Computed properties of GeAlGaO4 (Cc)

GeAlGaO4 was built from GeGa2O4 (Ama2; itself a constructed crystal) by replacing 50% of the Ga by Al in an ordered pattern.

Method
Structure relaxed by r2SCAN in our DFT code. Also run on that structure: the hybrid HSE06 (VASP). Relaxed separately: PBEsol (our DFT code).

Computing times, on virtual CPUs of a shared Intel Xeon server
Method | k-points | One run
r2SCAN (our DFT code) | 3×6×6 | 1.7 min on 2 CPUs
PBEsol (our DFT code) | 3×6×6 | 2.4 min on 1 CPU
r2SCAN+rVV10 (our DFT code) | 3×6×6 | 3.2 min on 1 CPU
RS-DDH (our DFT code) | 2×3×3 | 4.1 min on 1 CPU
HSE06 (VASP) | 2×3×3 | not given
One run is the wall time to compute the 14-atom cell from scratch, at fixed geometry with those k-points, plus any analysis of its bands, orbitals and charges, which differs between methods. One run of RS-DDH (our DFT code) leaves out the run for its permittivity.

Structure
The crystal is monoclinic (Cc). Its primitive cell in extended XYZ format, in Å:
14
Lattice="8.1912 0.0037 0 0.0011 2.5108 -4.8495 0.0011 2.5108 4.8495" pbc="T T T"
O 8.179 4.563 0.045
O 4.083 4.561 -0.045
O 2.01 1.644 -3.012
O 6.105 1.646 3.012
O 0.652 1.712 1.929
O 7.57 1.801 -1.968
O 3.474 1.799 1.968
O 4.748 1.714 -1.929
Al 0.432 2.488 -3.222
Al 4.528 2.49 3.222
Ga 7.783 2.506 3.23
Ga 3.688 2.504 -3.23
Ge 2.051 2.548 0.799
Ge 6.146 2.55 -0.799

Al has 4 O at 1.70 to 1.80 Å; Ga has 4 O at 1.77 to 1.90 Å; Ge has 3 O at 1.91 to 1.99 Å.

Stability
At 0 K, r2SCAN finds no imaginary vibration at the zone centre.

Properties
Property | Method and value
Band gap (eV) | r2SCAN gives 4.31, HSE06 gives 5.07, PBEsol gives 3.79
Formation energy (eV/atom) | r2SCAN gives −2.187, PBEsol gives −2.044
Volume per atom (Å³) | r2SCAN gives 14.25, PBEsol gives 14.15
Mean static permittivity | r2SCAN gives 8.2, PBEsol gives 9.5
Bulk modulus (GPa) | PBEsol gives 47
Harmonic-mean hole mass (m_e) | r2SCAN gives 2.09, PBEsol gives 2.03

In r2SCAN the valence edge is mainly O p and Ge s.